Relaxed structures: P63mc ZnO(10-10) on Pbcn BiVO4(010)

3 cells of ZnO(10-10) on 2 of BiVO4(010), with [0001] along [001]; the film is strained by +3.4% and +1.1% in the plane and −2.7% along its normal. The learned potential PET-MAD placed the film on the substrate, for up to three pairs of terminations. DFT then relaxed up to 6 Å on each side of the interface, with the rest of the substrate held and the rest of the film rigid, and the same atoms of each slab alone.

The interface (16 Bi, 112 O, 16 V and 48 Zn atoms), relaxed in r2SCAN+rVV10:
192
Lattice="0 5.2567 0 -10.0275 0 0 0 0 57.6" pbc="T T F"
O -6.762 0.197 6.827
O -1.748 0.197 6.827
O -8.287 2.43 6.833
O -3.273 2.43 6.833
V -7.521 1.311 7.782
V -2.508 1.311 7.782
Bi -10.027 3.939 7.802
Bi -5.013 3.939 7.802
O -8.797 0.415 8.7
O -3.784 0.415 8.7
O -6.24 2.207 8.695
O -1.226 2.207 8.695
O -8.829 3.08 9.546
O -3.815 3.08 9.546
O -6.212 4.799 9.543
O -1.198 4.799 9.543
V -7.521 3.944 10.384
V -2.508 3.944 10.384
Bi -5.014 1.316 10.493
Bi 0 1.316 10.493
O -6.806 2.84 11.417
O -1.792 2.84 11.417
O -8.235 5.048 11.418
O -3.222 5.048 11.418
O -5.751 0.214 12.773
O -0.737 0.214 12.773
O -9.29 2.415 12.773
O -4.276 2.415 12.773
Bi -7.521 3.942 13.668
Bi -2.507 3.942 13.668
V -5.014 1.314 13.82
V 0 1.314 13.82
O -8.749 0.438 14.676
O -3.735 0.438 14.676
O -6.293 2.19 14.676
O -1.279 2.19 14.676
O -8.749 3.066 15.486
O -3.735 3.066 15.486
O -6.293 4.819 15.486
O -1.279 4.819 15.486
V -5.014 3.942 16.341
V 0 3.942 16.341
Bi -7.521 1.314 16.494
Bi -2.507 1.314 16.494
O -5.751 2.842 17.389
O -0.737 2.842 17.389
O -9.29 5.043 17.389
O -4.276 5.043 17.389
O -6.783 0.214 18.735
O -1.769 0.214 18.735
O -8.258 2.415 18.735
O -3.244 2.415 18.735
Bi -5.014 3.942 19.63
Bi 0 3.942 19.63
V -7.521 1.314 19.783
V -2.507 1.314 19.783
O -8.799 0.438 20.639
O -3.786 0.438 20.639
O -6.242 2.19 20.639
O -1.228 2.19 20.639
O -8.799 3.066 21.448
O -3.786 3.066 21.448
O -6.242 4.819 21.448
O -1.228 4.819 21.448
V -7.521 3.942 22.304
V -2.507 3.942 22.304
Bi -5.014 1.314 22.456
Bi 0 1.314 22.456
O -6.783 2.842 23.351
O -1.769 2.842 23.351
O -8.258 5.043 23.351
O -3.244 5.043 23.351
O -5.78 0.241 24.642
O -0.734 0.215 24.734
O -9.241 2.337 24.722
O -4.291 2.411 24.716
Bi -7.496 3.948 25.569
Bi -2.518 3.924 25.566
V -5.043 1.294 25.739
V -10.015 1.294 25.79
O -3.731 0.417 26.527
O -6.307 2.226 26.588
O -1.247 2.27 26.567
O -8.742 0.365 26.67
O -6.212 4.942 27.244
O -8.79 2.909 27.432
O -3.75 3.058 27.423
O -1.181 4.969 27.413
V -10.021 3.934 28.221
V -4.993 4.062 28.172
Bi -7.519 1.338 28.434
Bi -2.5 1.306 28.452
O -1 3.04 29.23
O -5.953 3.125 29.204
O -4.191 5.122 29.181
O -9.066 4.753 29.333
O -8.642 1.63 30.841
O -2.081 1.306 30.855
Zn -1.949 3.269 31.122
Zn -8.713 3.541 31.062
O -5.394 1.4 31.219
Zn -5.402 3.296 31.177
Zn -0.287 0.854 31.624
Zn -3.729 0.68 31.774
Zn -7.098 0.86 31.844
O -3.641 3.949 31.772
O -7.055 4.136 31.85
O -0.367 4.128 31.849
O -0.352 1.435 33.567
O -3.659 1.384 33.68
O -7.075 1.455 33.745
Zn -7.043 3.427 33.714
Zn -3.685 3.358 33.686
Zn -0.348 3.414 33.702
Zn -8.752 0.798 34.513
Zn -5.36 0.795 34.494
Zn -1.989 0.776 34.498
O -2.022 4.045 34.508
O -8.722 4.072 34.518
O -5.347 4.054 34.496
O -8.707 1.414 36.386
O -5.365 1.414 36.386
O -2.022 1.414 36.386
Zn -8.707 3.402 36.37
Zn -5.365 3.402 36.37
Zn -2.022 3.402 36.37
Zn -7.036 0.774 37.237
Zn -3.694 0.774 37.237
Zn -0.351 0.774 37.237
O -7.036 4.043 37.221
O -3.694 4.043 37.221
O -0.351 4.043 37.221
O -7.036 1.414 39.11
O -3.694 1.414 39.11
O -0.351 1.414 39.11
Zn -7.036 3.402 39.094
Zn -3.694 3.402 39.094
Zn -0.351 3.402 39.094
O -8.707 4.043 39.944
O -5.365 4.043 39.944
O -2.022 4.043 39.944
Zn -8.707 0.774 39.961
Zn -5.365 0.774 39.961
Zn -2.022 0.774 39.961
O -8.707 1.414 41.834
O -5.365 1.414 41.834
O -2.022 1.414 41.834
Zn -8.707 3.402 41.818
Zn -5.365 3.402 41.818
Zn -2.022 3.402 41.818
Zn -7.036 0.774 42.684
Zn -3.694 0.774 42.684
Zn -0.351 0.774 42.684
O -7.036 4.043 42.668
O -3.694 4.043 42.668
O -0.351 4.043 42.668
Zn -7.036 3.402 44.541
Zn -3.694 3.402 44.541
Zn -0.351 3.402 44.541
O -7.036 1.414 44.557
O -3.694 1.414 44.557
O -0.351 1.414 44.557
Zn -8.707 0.774 45.408
Zn -5.365 0.774 45.408
Zn -2.022 0.774 45.408
O -8.707 4.043 45.392
O -5.365 4.043 45.392
O -2.022 4.043 45.392
O -8.709 1.427 47.276
O -5.366 1.427 47.276
O -2.023 1.427 47.276
Zn -8.708 3.422 47.283
Zn -5.366 3.422 47.283
Zn -2.023 3.422 47.283
Zn -7.037 0.762 48.064
Zn -3.695 0.762 48.064
Zn -0.352 0.762 48.064
O -7.037 4.048 48.105
O -3.695 4.048 48.105
O -0.352 4.048 48.105
O -7.042 1.422 49.987
O -3.699 1.422 49.987
O -0.357 1.422 49.987
Zn -7.04 3.411 50.074
Zn -3.697 3.411 50.074
Zn -0.355 3.411 50.074
Zn -8.713 0.616 50.496
Zn -5.371 0.616 50.496
Zn -2.029 0.616 50.496
O -8.711 4.037 50.763
O -5.368 4.037 50.763
O -2.026 4.037 50.763

The strained slab of P63mc ZnO(10-10) alone (48 O and 48 Zn atoms), relaxed in r2SCAN+rVV10:
96
Lattice="0 5.2567 0 -10.0275 0 0 0 0 33.6" pbc="T T F"
O -8.711 1.398 6.926
O -5.369 1.398 6.926
O -2.026 1.398 6.926
Zn -8.713 3.234 7.193
Zn -5.371 3.234 7.193
Zn -2.028 3.234 7.193
Zn -7.039 0.77 7.616
Zn -3.697 0.771 7.616
Zn -0.354 0.771 7.616
O -7.042 4.037 7.702
O -3.699 4.038 7.702
O -0.357 4.038 7.702
O -7.038 1.407 9.582
O -3.695 1.408 9.583
O -0.353 1.407 9.582
Zn -7.04 3.379 9.627
Zn -3.697 3.379 9.626
Zn -0.355 3.379 9.626
Zn -8.709 0.782 10.407
Zn -5.367 0.782 10.407
Zn -2.024 0.782 10.407
O -8.711 4.044 10.414
O -5.368 4.043 10.414
O -2.026 4.043 10.414
O -8.708 1.404 12.298
O -5.366 1.404 12.298
O -2.023 1.404 12.298
Zn -8.709 3.392 12.282
Zn -5.366 3.392 12.282
Zn -2.023 3.392 12.282
Zn -7.037 0.763 13.148
Zn -3.695 0.763 13.148
Zn -0.352 0.763 13.148
O -7.037 4.033 13.132
O -3.695 4.033 13.132
O -0.352 4.033 13.132
O -7.037 1.404 15.022
O -3.695 1.404 15.022
O -0.352 1.404 15.022
Zn -7.037 3.392 15.005
Zn -3.695 3.392 15.005
Zn -0.352 3.392 15.005
Zn -8.708 0.763 15.872
Zn -5.366 0.763 15.872
Zn -2.023 0.763 15.872
O -8.709 4.033 15.856
O -5.366 4.033 15.856
O -2.023 4.033 15.856
O -8.708 1.404 17.745
O -5.366 1.404 17.745
O -2.023 1.404 17.745
Zn -8.709 3.392 17.729
Zn -5.366 3.392 17.729
Zn -2.023 3.392 17.729
Zn -7.037 0.763 18.596
Zn -3.695 0.763 18.596
Zn -0.352 0.763 18.596
O -7.037 4.033 18.58
O -3.695 4.033 18.58
O -0.352 4.033 18.58
O -7.037 1.404 20.469
O -3.695 1.404 20.469
O -0.352 1.404 20.469
Zn -7.037 3.392 20.453
Zn -3.695 3.392 20.453
Zn -0.352 3.392 20.453
Zn -8.708 0.763 21.32
Zn -5.366 0.763 21.32
Zn -2.023 0.763 21.32
O -8.708 4.033 21.303
O -5.366 4.033 21.303
O -2.023 4.033 21.303
O -8.71 1.417 23.187
O -5.367 1.417 23.187
O -2.025 1.417 23.187
Zn -8.709 3.412 23.195
Zn -5.367 3.412 23.195
Zn -2.024 3.412 23.195
Zn -7.038 0.752 23.975
Zn -3.696 0.752 23.975
Zn -0.353 0.752 23.975
O -7.038 4.038 24.017
O -3.696 4.038 24.017
O -0.353 4.038 24.017
O -7.043 1.411 25.899
O -3.7 1.411 25.899
O -0.358 1.411 25.899
Zn -7.041 3.401 25.985
Zn -3.698 3.401 25.985
Zn -0.356 3.401 25.985
Zn -8.714 0.605 26.408
Zn -5.372 0.605 26.408
Zn -2.03 0.605 26.408
O -8.712 4.027 26.674
O -5.369 4.027 26.674
O -2.027 4.027 26.674
